Relaxed structures from a DFT study of these cases:
- Si2Cl6 adsorbed on a full inhibitor layer of (dimethylamino)trimethylsilane (bound by SiMe3(NMe2) + H* → SiC3H9* + C2H7N; 2.8 per nm²) on amorphous SiO2 with 4.1 OH per nm²
- the reaction O-[C3H9Si]* + Si2Cl6 → O-Si(SiCl3)Cl2* + [C3H9Si]Cl at a full inhibitor layer of (dimethylamino)trimethylsilane (bound by SiMe3(NMe2) + H* → SiC3H9* + C2H7N; 2.8 per nm²) on amorphous SiO2 with 4.1 OH per nm²
- the reaction O-H* + Si2Cl6 → O-Si(SiCl3)Cl2* + HCl at a full inhibitor layer of (dimethylamino)trimethylsilane (bound by SiMe3(NMe2) + H* → SiC3H9* + C2H7N; 2.8 per nm²) on amorphous SiO2 with 4.1 OH per nm²
- Si2Cl6 adsorbed on a full inhibitor layer of (dimethylamino)trimethylsilane (bound by SiMe3(NMe2) + H* → SiC3H9* + C2H7N; 2.8 per nm²), less one molecule per cell, on amorphous SiO2 with 4.1 OH per nm²
- the reaction O-H* + Si2Cl6 → O-Si(SiCl3)Cl2* + HCl at a full inhibitor layer of (dimethylamino)trimethylsilane (bound by SiMe3(NMe2) + H* → SiC3H9* + C2H7N; 2.8 per nm²), less one molecule per cell, on amorphous SiO2 with 4.1 OH per nm²
- the reaction O-[C3H9Si]* + Si2Cl6 → O-Si(SiCl3)Cl2* + [C3H9Si]Cl at a full inhibitor layer of (dimethylamino)trimethylsilane (bound by SiMe3(NMe2) + H* → SiC3H9* + C2H7N; 2.8 per nm²), less one molecule per cell, on amorphous SiO2 with 4.1 OH per nm²

They can include metastable forms and reference structures, such as a clean host or a free molecule. Learned potentials proposed many of the starting structures, and made any amorphous part.

A slab (C12Cl6H44O60Si35), relaxed in r2SCAN+rVV10 with the first 34 atoms held:
157
Lattice="12.0481 0 0 -0.1842 12.0409 0 0 0 32.5" pbc="T T F"
H 6.495 8.504 6
H 1.397 2.37 6.221
H 5.891 4.253 6.189
H 11.44 11.547 6.236
O 0.269 11.591 6.618
O 0.771 2.226 6.933
O 8.161 3.645 7.092
H 10.633 4.226 7.212
Si 6.606 3.958 7.436
Si 6.571 8.685 7.449
Si 0.771 0.764 7.654
O 7.192 10.182 7.744
H 2.94 4.14 7.884
Si 9.444 3.98 8.027
O 5.941 2.668 8.148
O 7.549 7.546 8.092
O 5.076 8.57 8.086
O 2.237 0.405 8.21
O 6.488 5.182 8.481
O 9.145 0.083 8.704
O 11.695 0.874 8.784
O 9.067 5.368 8.81
O 3.884 10.753 8.875
O 9.703 2.679 8.951
Si 7.654 6.183 8.968
Si 7.948 10.878 9.001
Si 3.326 0.06 9.347
Si 10.2 1.178 9.301
Si 4.285 9.267 9.312
O 8.806 9.659 9.647
O 2.968 8.441 9.835
O 6.863 11.426 10.101
O 5.329 9.28 10.562
O 2.308 11.819 10.685
Si 3 4.313 9.327
O 3.009 5.902 9.51
O 4.474 1.161 9.663
Si 5.355 2.519 9.666
O 4.355 3.737 9.99
O 1.755 3.632 10.111
O 7.31 6.454 10.521
Si 2.827 7.044 10.607
O 6.513 2.647 10.811
O 10.333 1.089 10.902
Si 9.191 9.466 11.212
O 1.371 6.831 11.305
O 10.676 10.007 11.437
O 11.704 3.289 11.554
Si 1.265 3.353 11.629
O 4.092 7.073 11.638
O 9.052 3.166 11.726
O 9.01 7.956 11.738
Si 7.112 11.473 11.721
Si 10.451 2.345 11.932
Si 4.972 8.424 11.937
Si 7.621 2.447 11.977
Si 7.673 7.062 11.969
Si 1.948 0.35 12.079
O 7.924 0.868 12.052
O 8.194 10.36 12.103
O 1.955 1.976 12.158
O 0.24 11.933 12.212
O 6.406 7.944 12.518
O 1.675 4.611 12.604
Si 11.459 10.646 12.687
Si 1.135 6.143 12.765
O 5.918 11.266 12.798
O 4.009 9.335 12.869
O 8.006 5.903 13.031
O 0.456 9.468 13.066
H 3.774 3.742 13.164
O 2.628 11.671 13.236
O 10.749 1.784 13.409
O 11.71 6.094 13.45
O 7.214 2.813 13.51
H 4.325 2.127 13.655
O 1.901 7.206 13.748
Si 3.313 10.366 13.912
O 10.476 11.198 13.867
C 4.233 3.167 13.967
H 5.231 3.574 14.112
Si 1.139 8.579 14.228
O 9.483 4.225 14.415
Si 10.371 0.649 14.5
Si 8.634 5.615 14.498
Si 5.897 11.326 14.45
O 8.81 0.95 14.831
Si 7.475 1.852 14.801
H 0.928 3.499 14.802
O 2.277 9.527 14.845
O 6.264 0.815 14.9
Si 11.27 6.658 14.94
O 9.664 6.809 14.914
O 4.402 10.951 14.915
H 1.452 1.82 14.955
H 5.777 7.377 15.004
H 9.969 3.986 15.214
O -0.092 8.125 15.171
O 6.877 10.309 15.209
C 1.511 2.806 15.414
H 2.833 5.818 15.429
Si 3.266 3.391 15.526
H 4.326 8.277 15.501
O 7.479 5.597 15.633
H 7.003 4.763 15.718
H 1.646 11.69 15.73
O 11.207 0.827 15.85
C 5.314 7.94 15.813
H 4.474 5.452 15.923
O 7.386 2.807 16.13
C 3.434 5.152 16.05
O 11.799 5.747 16.166
H 1.025 2.75 16.388
H 8.688 8.427 16.515
Si 6.38 9.304 16.473
H 10.91 9.785 16.521
H 5.162 7.243 16.64
C 1.451 11.764 16.798
H 2.268 7.448 17.006
Si 11.884 0.015 17.142
Cl 4.213 2.296 17.052
H 3.17 5.309 17.095
H 2.252 0.535 17.184
C 7.901 8.587 17.251
C 10.747 10.482 17.343
H 1.796 10.835 17.257
H 4.331 10.318 17.432
H 9.68 10.704 17.38
H 0.983 8.554 17.497
Si 7.955 2.697 17.64
Cl 9.838 3.5 17.593
Si 0.184 6.22 17.73
C 1.452 7.594 17.714
H 7.656 7.612 17.68
C 5.373 10.235 17.742
H 5.74 11.243 17.934
H 1.507 4.107 18.043
H 10.31 7.733 18.093
H 8.294 9.215 18.051
Cl 8.093 0.748 18.222
H 11.015 9.978 18.276
H 0.234 1.975 18.614
C 0.862 4.746 18.646
C 10.719 6.857 18.598
C 11.789 1.007 18.712
Cl 5.772 5.436 18.721
H 9.926 6.111 18.666
H 1.899 7.663 18.711
H 5.403 9.689 18.691
H 10.779 1.166 19.087
H 0.064 4.13 19.062
Si 6.783 3.791 19.358
H 0.295 0.444 19.47
H 1.463 5.105 19.487
H 10.98 7.158 19.618
Cl 5.525 2.521 20.318
Cl 8.208 4.386 20.694

A slab (C9Cl5H35O60Si34), relaxed in r2SCAN+rVV10 with the first 34 atoms held:
143
Lattice="12.0481 0 0 -0.1842 12.0409 0 0 0 32.5" pbc="T T F"
H 6.495 8.504 6
H 1.397 2.37 6.221
H 5.891 4.253 6.189
H 11.44 11.547 6.236
O 0.269 11.591 6.618
O 0.771 2.226 6.933
O 8.161 3.645 7.092
H 10.633 4.226 7.212
Si 6.606 3.958 7.436
Si 6.571 8.685 7.449
Si 0.771 0.764 7.654
O 7.192 10.182 7.744
H 2.94 4.14 7.884
Si 9.444 3.98 8.027
O 5.941 2.668 8.148
O 7.549 7.546 8.092
O 5.076 8.57 8.086
O 2.237 0.405 8.21
O 6.488 5.182 8.481
O 9.145 0.083 8.704
O 11.695 0.874 8.784
O 9.067 5.368 8.81
O 3.884 10.753 8.875
O 9.703 2.679 8.951
Si 7.654 6.183 8.968
Si 7.948 10.878 9.001
Si 3.326 0.06 9.347
Si 10.2 1.178 9.301
Si 4.285 9.267 9.312
O 8.806 9.659 9.647
O 2.968 8.441 9.835
O 6.863 11.426 10.101
O 5.329 9.28 10.562
O 2.308 11.819 10.685
Si 3.009 4.308 9.326
O 3.057 5.902 9.463
O 4.476 1.157 9.662
Si 5.355 2.515 9.66
O 4.361 3.731 9.992
O 1.774 3.645 10.141
O 7.31 6.456 10.518
Si 2.863 7.026 10.575
O 6.524 2.649 10.787
O 10.326 1.092 10.905
Si 9.187 9.468 11.216
O 1.41 6.785 11.255
O 10.665 10.023 11.46
O 11.72 3.271 11.56
O 4.121 7.055 11.611
Si 1.285 3.34 11.658
O 9.012 7.955 11.742
Si 7.1 11.471 11.725
O 9.041 3.16 11.761
Si 10.452 2.347 11.936
Si 4.98 8.412 11.932
Si 7.599 2.45 11.978
Si 7.678 7.056 11.966
Si 1.962 0.332 12.093
O 7.9 0.871 12.056
O 8.184 10.358 12.104
O 1.976 1.96 12.188
O 0.257 11.909 12.247
O 6.418 7.946 12.514
O 1.687 4.588 12.645
Si 1.155 6.128 12.718
Si 11.441 10.646 12.724
O 5.911 11.257 12.811
O 4.008 9.293 12.885
O 7.993 5.881 13.017
O 0.382 9.437 13.148
O 2.649 11.627 13.228
O 11.678 6.154 13.276
O 10.755 1.793 13.416
O 7.096 2.821 13.488
O 1.908 7.188 13.712
Si 3.309 10.324 13.926
O 10.458 11.224 13.895
Si 1.133 8.529 14.252
O 9.426 4.161 14.434
Si 10.319 0.677 14.501
Si 8.614 5.578 14.483
Si 5.881 11.316 14.463
O 8.744 0.963 14.758
Si 7.406 1.86 14.77
Si 11.275 6.573 14.815
H 5.837 7.426 14.825
O 6.198 0.816 14.917
O 9.677 6.753 14.868
O 2.254 9.508 14.866
O 4.401 10.892 14.938
H 10.095 4.038 15.119
O -0.045 7.98 15.217
O 6.892 10.328 15.219
H 1.889 0.195 15.448
H 4.427 8.23 15.544
O 7.471 5.601 15.623
H 6.991 4.774 15.735
C 5.438 7.868 15.735
O 11.08 0.895 15.896
O 11.808 5.47 15.866
O 7.358 2.796 16.115
H 11.177 9.958 16.133
H 2.755 6.341 16.159
H 8.871 8.498 16.359
Si 6.502 9.224 16.434
C 1.757 0.417 16.508
H 5.361 7.065 16.471
H 2.06 1.454 16.662
Si 12.043 0.142 17.034
C 2.191 6.669 17.036
H 2.023 7.743 16.955
C 8.112 8.619 17.132
C 11.403 10.386 17.107
H 2.264 11.818 17.064
H 2.048 3.678 17.235
Si 0.636 5.675 17.286
H 4.546 10.393 17.428
H 0.356 3.245 17.469
H 7.977 7.65 17.617
H 0.161 9.796 17.551
Si 7.77 2.575 17.665
H 10.517 10.255 17.731
C 1.131 3.953 17.761
C 5.499 10.012 17.8
H 2.833 6.507 17.907
H 8.489 9.322 17.878
Cl 8.156 0.612 18.046
Cl 9.434 3.679 18.07
H 11.237 7.49 18.091
H 6.012 10.818 18.323
C 11.597 6.55 18.517
H 5.277 9.233 18.538
Cl 4.428 1.981 18.648
Cl 5.461 5.139 18.605
C 11.747 0.808 18.748
H 1.319 3.844 18.831
H 10.725 5.969 18.82
H 11.913 1.873 18.877
Si 6 3.218 19.027
H 10.74 0.574 19.094
H 0.398 0.286 19.412
H 0.117 6.795 19.419
Cl 6.535 3.077 20.984

A slab (C9Cl6H36O60Si34), relaxed in r2SCAN+rVV10 with the first 34 atoms held:
145
Lattice="12.0481 0 0 -0.1842 12.0409 0 0 0 30" pbc="T T F"
H 6.495 8.504 6
H 1.397 2.37 6.221
H 5.891 4.253 6.189
H 11.44 11.547 6.236
O 0.269 11.591 6.618
O 0.771 2.226 6.933
O 8.161 3.645 7.092
H 10.633 4.226 7.212
Si 6.606 3.958 7.436
Si 6.571 8.685 7.449
Si 0.771 0.764 7.654
O 7.192 10.182 7.744
H 2.94 4.14 7.884
Si 9.444 3.98 8.027
O 5.941 2.668 8.148
O 7.549 7.546 8.092
O 5.076 8.57 8.086
O 2.237 0.405 8.21
O 6.488 5.182 8.481
O 9.145 0.083 8.704
O 11.695 0.874 8.784
O 9.067 5.368 8.81
O 3.884 10.753 8.875
O 9.703 2.679 8.951
Si 7.654 6.183 8.968
Si 7.948 10.878 9.001
Si 3.326 0.06 9.346
Si 10.2 1.178 9.301
Si 4.285 9.267 9.312
O 8.806 9.659 9.647
O 2.968 8.441 9.835
O 6.863 11.426 10.101
O 5.329 9.28 10.562
O 2.308 11.819 10.685
Si 3.014 4.302 9.33
O 3.03 5.897 9.464
O 4.471 1.162 9.661
Si 5.358 2.515 9.658
O 4.378 3.743 9.991
O 1.801 3.613 10.157
O 7.288 6.451 10.516
Si 2.858 7.023 10.578
O 6.541 2.631 10.768
O 10.338 1.092 10.906
Si 9.22 9.471 11.205
O 1.416 6.79 11.281
O 10.707 9.998 11.474
O 11.739 3.271 11.558
O 4.139 7.041 11.589
O 9.047 3.177 11.74
Si 1.307 3.328 11.676
O 9.01 7.955 11.701
Si 7.122 11.464 11.718
Si 10.456 2.364 11.915
Si 7.667 7.08 11.943
Si 4.97 8.411 11.922
Si 7.609 2.454 11.968
Si 1.999 0.299 12.132
O 7.9 0.869 12.08
O 8.218 10.364 12.087
O 1.972 1.934 12.214
O 0.314 11.833 12.364
O 6.412 7.974 12.527
O 1.703 4.588 12.651
Si 1.178 6.137 12.754
Si 11.395 10.625 12.798
O 5.926 11.186 12.778
O 3.984 9.258 12.88
O 7.968 5.958 13.055
O 11.717 6.154 13.346
O 2.751 11.633 13.256
O 10.696 1.859 13.419
O 0.214 9.386 13.373
O 7.107 2.864 13.453
O 1.944 7.215 13.717
O 10.294 11.281 13.81
Si 3.353 10.294 13.958
Si 1.138 8.495 14.365
Si 5.945 11.297 14.422
Si 10.241 0.719 14.476
H 4.448 3.323 14.454
Si 8.32 6.187 14.631
H 5.122 4.938 14.71
O 9.684 7.064 14.716
O 6.129 0.824 14.791
Si 7.298 1.928 14.782
H 6.646 7.638 14.847
O 8.71 1.136 14.858
Si 11.218 6.583 14.861
O 2.265 9.524 14.887
H 0.616 3.268 15.027
O 4.528 10.736 14.956
O 7.13 10.494 15.147
C 4.601 4.11 15.198
O 8.678 4.828 15.419
O 7.084 6.947 15.356
O 0.104 7.811 15.409
H 1.878 2.112 15.485
H 3.611 4.463 15.497
H 7.999 4.191 15.724
O 11.136 0.749 15.798
C 1.089 2.765 15.871
O 11.378 5.363 15.902
H 10.569 4.843 16.012
O 7.034 2.884 16.065
H 9.297 8.601 16.407
H 9.978 10.227 16.402
H 1.554 3.54 16.485
Si 5.549 3.463 16.663
H 4.416 1.253 16.825
Si 7.534 10.303 16.772
Si 11.908 1.773 16.853
C 9.235 9.581 16.875
H 9.809 3.091 16.981
Cl 3.116 6.857 16.972
H 6.229 8.215 17.2
H 8.5 0.572 17.334
H 6.456 5.645 17.42
H 5.244 9.669 17.438
C 4.599 2.097 17.494
H 1.542 0.137 17.583
H 6.752 0.425 17.555
C 6.239 9.237 17.579
C 10.587 2.791 17.689
C 7.52 11.943 17.66
H 3.626 2.496 17.798
C 6.032 4.759 17.897
H 9.513 9.475 17.927
C 0.744 0.693 18.079
H 10.99 3.692 18.153
H 5.097 1.73 18.393
H 10.093 2.203 18.467
H 5.164 5.077 18.478
H -0.124 12.013 18.535
H 6.769 4.354 18.596
Cl 2.095 9.589 18.568
H 6.43 9.192 18.655
H 7.664 11.747 18.727
Si 2.625 7.642 18.783
H 1.197 1.28 18.882
Cl 11.148 6.807 18.881
Cl 1.365 4.447 19.588
Si 0.89 6.429 19.754
Cl 4.212 7.483 20.05
Cl 0.781 6.919 21.728

A slab (C9Cl6H36O60Si34), relaxed in r2SCAN+rVV10 with the first 34 atoms held:
145
Lattice="12.0481 0 0 -0.1842 12.0409 0 0 0 30" pbc="T T F"
H 6.495 8.504 6
H 1.397 2.37 6.221
H 5.891 4.253 6.189
H 11.44 11.547 6.236
O 0.269 11.591 6.618
O 0.771 2.226 6.933
O 8.161 3.645 7.092
H 10.633 4.226 7.212
Si 6.606 3.958 7.436
Si 6.571 8.685 7.449
Si 0.771 0.764 7.654
O 7.192 10.182 7.744
H 2.94 4.14 7.884
Si 9.444 3.98 8.027
O 5.941 2.668 8.148
O 7.549 7.546 8.092
O 5.076 8.57 8.086
O 2.237 0.405 8.21
O 6.488 5.182 8.481
O 9.145 0.083 8.704
O 11.695 0.874 8.784
O 9.067 5.368 8.81
O 3.884 10.753 8.875
O 9.703 2.679 8.951
Si 7.654 6.183 8.968
Si 7.948 10.878 9.001
Si 3.326 0.06 9.346
Si 10.2 1.178 9.301
Si 4.285 9.267 9.312
O 8.806 9.659 9.647
O 2.968 8.441 9.835
O 6.863 11.426 10.101
O 5.329 9.28 10.562
O 2.308 11.819 10.685
Si 3.016 4.303 9.33
O 3.037 5.898 9.463
O 4.471 1.161 9.661
Si 5.359 2.514 9.659
O 4.378 3.741 9.991
O 1.801 3.617 10.155
O 7.284 6.452 10.514
Si 2.858 7.023 10.577
O 6.539 2.628 10.771
O 10.337 1.091 10.906
Si 9.218 9.47 11.206
O 1.414 6.787 11.273
O 10.703 10.001 11.476
O 11.74 3.269 11.557
O 4.137 7.043 11.591
O 9.048 3.178 11.735
Si 1.307 3.329 11.674
O 9.008 7.953 11.7
Si 7.12 11.464 11.719
Si 10.455 2.364 11.914
Si 7.665 7.079 11.941
Si 4.969 8.413 11.923
Si 7.611 2.452 11.968
Si 1.995 0.302 12.129
O 7.903 0.867 12.081
O 8.213 10.361 12.089
O 1.976 1.936 12.211
O 0.304 11.846 12.353
O 6.411 7.973 12.528
O 1.7 4.59 12.65
Si 1.174 6.139 12.748
Si 11.394 10.633 12.795
O 5.925 11.189 12.781
O 3.986 9.262 12.883
O 7.965 5.952 13.049
O 11.712 6.158 13.335
O 2.736 11.629 13.257
O 10.69 1.863 13.42
O 0.229 9.401 13.361
O 7.118 2.861 13.457
O 1.94 7.217 13.711
O 10.3 11.285 13.817
Si 3.348 10.296 13.959
H 4.492 3.35 14.403
Si 1.137 8.499 14.356
Si 5.94 11.298 14.426
Si 10.246 0.724 14.482
Si 8.317 6.189 14.624
H 5.167 4.963 14.665
O 9.677 7.072 14.702
O 6.136 0.825 14.795
Si 7.306 1.927 14.787
Si 11.21 6.59 14.848
H 6.638 7.634 14.825
O 8.715 1.131 14.872
O 2.268 9.517 14.893
H 0.616 3.271 14.988
O 4.517 10.751 14.956
C 4.635 4.138 15.148
O 7.111 10.48 15.156
O 7.08 6.952 15.343
H 1.915 2.128 15.374
H 3.642 4.495 15.427
O 8.682 4.836 15.421
O 0.091 7.824 15.393
H 8.01 4.19 15.723
O 11.146 0.765 15.8
C 1.132 2.761 15.803
O 11.366 5.371 15.89
H 10.551 4.856 15.993
O 7.042 2.89 16.066
H 1.61 3.536 16.408
H 9.267 8.593 16.432
H 9.929 10.227 16.446
Si 5.555 3.496 16.633
H 4.402 1.299 16.813
Si 12.002 1.75 16.826
Si 7.482 10.275 16.789
C 9.189 9.568 16.908
H 9.96 3.135 17.124
Cl 2.699 6.58 17.062
H 6.221 8.161 17.212
H 1.624 0.039 17.421
H 8.409 0.556 17.352
H 6.553 5.641 17.376
H 5.18 9.585 17.367
C 4.581 2.153 17.47
H 6.663 0.378 17.569
C 6.181 9.191 17.565
C 7.44 11.914 17.678
H 3.606 2.563 17.751
C 10.768 2.781 17.771
C 6.027 4.811 17.85
C 0.889 0.628 17.974
H 9.461 9.455 17.962
H 11.236 3.654 18.232
H 5.134 5.217 18.328
H 5.063 1.798 18.383
H 0.032 11.976 18.484
H 10.301 2.188 18.562
H 6.663 4.396 18.636
H 6.32 9.179 18.65
H 1.425 1.199 18.737
Si 1.805 7.388 18.705
Cl 2.052 9.403 18.685
H 7.586 11.724 18.746
Cl 11.879 6.931 18.777
Cl 2.796 4.422 20.361
Si 2.827 6.454 20.575
Cl 4.756 7.086 20.715
Cl 1.82 6.97 22.265

A slab (C9H36O60Si32), relaxed in r2SCAN+rVV10 with the first 34 atoms held:
137
Lattice="12.0481 0 0 -0.1842 12.0409 0 0 0 27.5" pbc="T T F"
H 6.495 8.504 6
H 1.397 2.37 6.221
H 5.891 4.253 6.189
H 11.44 11.547 6.235
O 0.269 11.591 6.618
O 0.771 2.226 6.933
O 8.161 3.645 7.092
H 10.633 4.226 7.212
Si 6.606 3.958 7.436
Si 6.571 8.685 7.449
Si 0.771 0.764 7.654
O 7.192 10.182 7.743
H 2.94 4.14 7.884
Si 9.444 3.98 8.027
O 5.941 2.668 8.148
O 7.549 7.546 8.092
O 5.076 8.57 8.086
O 2.237 0.405 8.21
O 6.488 5.182 8.481
O 9.145 0.083 8.704
O 11.695 0.874 8.784
O 9.067 5.368 8.81
O 3.884 10.753 8.875
O 9.703 2.679 8.951
Si 7.654 6.183 8.968
Si 7.948 10.878 9
Si 3.326 0.06 9.347
Si 10.2 1.178 9.301
Si 4.285 9.267 9.312
O 8.806 9.659 9.647
O 2.968 8.441 9.835
O 6.863 11.426 10.101
O 5.329 9.28 10.562
O 2.308 11.819 10.685
Si 3.013 4.303 9.329
O 3.031 5.898 9.463
O 4.471 1.162 9.661
Si 5.357 2.515 9.658
O 4.376 3.742 9.99
O 1.798 3.613 10.153
O 7.289 6.451 10.516
Si 2.857 7.023 10.578
O 6.542 2.634 10.765
O 10.34 1.096 10.906
Si 9.219 9.474 11.206
O 1.414 6.784 11.28
O 10.706 10.001 11.476
O 11.741 3.275 11.563
O 4.138 7.042 11.588
O 9.047 3.183 11.739
Si 1.31 3.328 11.675
O 9.011 7.958 11.7
Si 7.122 11.47 11.718
Si 10.456 2.369 11.916
Si 7.672 7.079 11.942
Si 4.972 8.41 11.922
Si 7.608 2.459 11.965
Si 1.998 0.299 12.131
O 7.904 0.875 12.075
O 8.214 10.366 12.086
O 1.975 1.933 12.21
O 0.311 11.836 12.364
O 6.413 7.967 12.529
O 1.718 4.586 12.647
Si 1.188 6.134 12.757
Si 11.39 10.63 12.801
O 5.926 11.203 12.782
O 3.992 9.261 12.881
O 7.985 5.954 13.049
O 2.748 11.632 13.254
O 10.69 1.863 13.421
O 7.099 2.871 13.448
O 11.735 6.132 13.366
O 0.211 9.394 13.381
O 1.952 7.223 13.709
O 10.285 11.289 13.806
Si 3.357 10.297 13.957
Si 1.143 8.498 14.362
Si 5.941 11.315 14.427
Si 10.227 0.725 14.476
H 4.29 3.496 14.576
Si 8.349 6.176 14.622
H 5.239 4.982 14.698
O 9.707 7.06 14.712
O 6.116 0.842 14.799
Si 7.288 1.943 14.782
H 6.64 7.581 14.82
O 8.697 1.144 14.855
Si 11.239 6.577 14.879
O 2.273 9.523 14.887
H 0.632 3.239 15.022
O 4.526 10.748 14.956
O 7.126 10.515 15.151
H 1.894 2.028 15.305
C 4.637 4.27 15.266
O 8.721 4.813 15.4
O 7.111 6.929 15.35
O 0.124 7.808 15.413
H 3.753 4.801 15.63
H 8.042 4.18 15.712
O 11.112 0.752 15.803
C 1.16 2.675 15.793
O 11.389 5.374 15.942
H 10.584 4.842 16.02
O 7.039 2.911 16.06
H 1.702 3.403 16.401
H 9.294 8.631 16.358
H 9.964 10.26 16.421
Si 5.592 3.545 16.687
H 4.404 1.368 16.834
Si -0.018 1.674 16.827
Si 7.52 10.305 16.776
C 9.224 9.59 16.866
H 6.218 8.212 17.145
H 10.05 3.122 17.197
H 1.394 11.898 17.334
H 8.479 0.571 17.351
H 5.231 9.652 17.439
C 4.617 2.195 17.515
H 6.687 5.633 17.451
H 6.73 0.422 17.56
C 6.227 9.219 17.561
C 7.497 11.942 17.673
H 3.658 2.605 17.846
C 10.853 2.724 17.824
C 0.903 0.485 17.92
C 6.13 4.821 17.921
H 9.503 9.441 17.913
H 11.355 3.569 18.299
H 5.126 1.8 18.395
H 5.259 5.262 18.412
H 0.027 11.868 18.451
H 10.376 2.128 18.606
H 6.422 9.134 18.634
H 1.503 1.011 18.666
H 6.757 4.372 18.695
H 7.636 11.748 18.741

A slab (C9Cl6H36O60Si34), relaxed in r2SCAN+rVV10 with the first 34 atoms held:
145
Lattice="12.0481 0 0 -0.1842 12.0409 0 0 0 30" pbc="T T F"
H 6.495 8.504 6
H 1.397 2.37 6.221
H 5.891 4.253 6.189
H 11.44 11.547 6.235
O 0.269 11.591 6.618
O 0.771 2.226 6.933
O 8.161 3.645 7.092
H 10.633 4.226 7.212
Si 6.606 3.958 7.436
Si 6.571 8.685 7.449
Si 0.771 0.764 7.654
O 7.192 10.182 7.744
H 2.94 4.14 7.884
Si 9.444 3.98 8.027
O 5.941 2.668 8.148
O 7.549 7.546 8.092
O 5.076 8.57 8.086
O 2.237 0.405 8.21
O 6.488 5.182 8.481
O 9.145 0.083 8.704
O 11.695 0.874 8.784
O 9.067 5.368 8.81
O 3.884 10.753 8.875
O 9.703 2.679 8.951
Si 7.654 6.183 8.968
Si 7.948 10.878 9.001
Si 3.326 0.06 9.346
Si 10.2 1.178 9.301
Si 4.285 9.267 9.312
O 8.806 9.659 9.647
O 2.968 8.441 9.835
O 6.863 11.426 10.101
O 5.329 9.28 10.562
O 2.308 11.819 10.685
Si 3.006 4.316 9.333
O 2.994 5.908 9.497
O 4.467 1.168 9.662
Si 5.354 2.523 9.659
O 4.374 3.754 9.983
O 1.792 3.626 10.155
O 7.326 6.45 10.529
Si 2.829 7.037 10.612
O 6.539 2.647 10.767
O 10.35 1.105 10.905
Si 9.236 9.491 11.199
O 1.398 6.789 11.356
O 10.722 10.045 11.413
O 11.762 3.287 11.59
O 4.123 7.057 11.61
O 9.062 3.193 11.708
Si 1.331 3.349 11.685
O 9.039 7.978 11.717
Si 7.132 11.474 11.713
Si 10.468 2.379 11.913
Si 4.978 8.418 11.928
Si 7.624 2.471 11.954
Si 7.702 7.087 11.956
Si 2.02 0.338 12.121
O 7.903 0.884 12.068
O 8.237 10.382 12.083
O 2.028 1.968 12.205
O 0.313 11.93 12.336
O 6.425 7.963 12.523
O 1.759 4.593 12.669
Si 11.423 10.684 12.724
Si 1.219 6.127 12.847
O 5.939 11.175 12.764
O 4.003 9.283 12.883
O 8.051 5.985 13.082
O 0.331 9.467 13.203
O 2.775 11.679 13.24
O 10.676 1.871 13.418
O 7.156 2.893 13.446
O 11.828 6.004 13.622
O 1.957 7.277 13.745
O 10.305 11.282 13.751
Si 3.382 10.346 13.944
H 4.391 3.199 14.282
Si 1.167 8.61 14.289
Si 5.968 11.304 14.407
Si 10.238 0.707 14.454
H 5.112 4.797 14.515
O 6.147 0.838 14.727
Si 8.346 6.179 14.675
Si 7.313 1.938 14.767
H 6.715 7.695 14.794
O 8.715 1.13 14.864
O 9.754 6.962 14.867
O 2.278 9.61 14.873
C 4.549 4 15.009
Si 11.315 6.671 15.036
O 4.546 10.776 14.952
O 7.132 10.49 15.142
H 0.47 3.296 15.163
H 1.801 2.139 15.293
H 3.567 4.401 15.272
O 7.123 7.009 15.334
O 0.045 8.073 15.31
O 8.606 4.827 15.514
H 7.905 4.167 15.73
O 11.147 0.691 15.756
C 1.067 2.711 15.868
O 6.98 2.885 16.043
O 11.684 5.805 16.386
H 1.618 3.415 16.496
Si 5.421 3.389 16.537
H 9.239 8.599 16.504
H 9.902 10.238 16.496
H 4.467 1.09 16.642
Si 7.448 10.283 16.792
Si 12.005 1.584 16.857
Cl 2.484 6.51 16.948
C 9.15 9.587 16.95
H 6.079 8.215 17.077
H 10.22 3.246 17.192
H 8.923 5.415 17.243
H 1.361 11.776 17.197
H 8.355 0.568 17.334
C 4.5 1.964 17.294
H 6.131 5.629 17.335
H 6.61 0.389 17.544
H 3.469 2.283 17.466
C 6.129 9.202 17.535
H 5.146 9.673 17.456
Si 0.55 6.335 17.637
C 7.386 11.928 17.665
C 0.889 0.319 17.849
C 10.744 2.534 17.837
C 5.702 4.729 17.78
H 9.393 9.488 18.011
H 4.751 5.007 18.241
H 4.914 1.669 18.26
H 9.999 1.856 18.26
H 0.002 11.664 18.314
Cl 9.055 5.966 18.418
Cl -0.055 8.144 18.361
H 1.501 0.753 18.639
H 6.371 4.395 18.577
H 6.343 9.056 18.597
H 11.17 3.093 18.669
H 7.526 11.753 18.736
Cl 1.94 3.443 19.454
Si 0.925 5.204 19.667
Cl 2.19 6.48 20.635
Cl 11.359 4.894 20.856
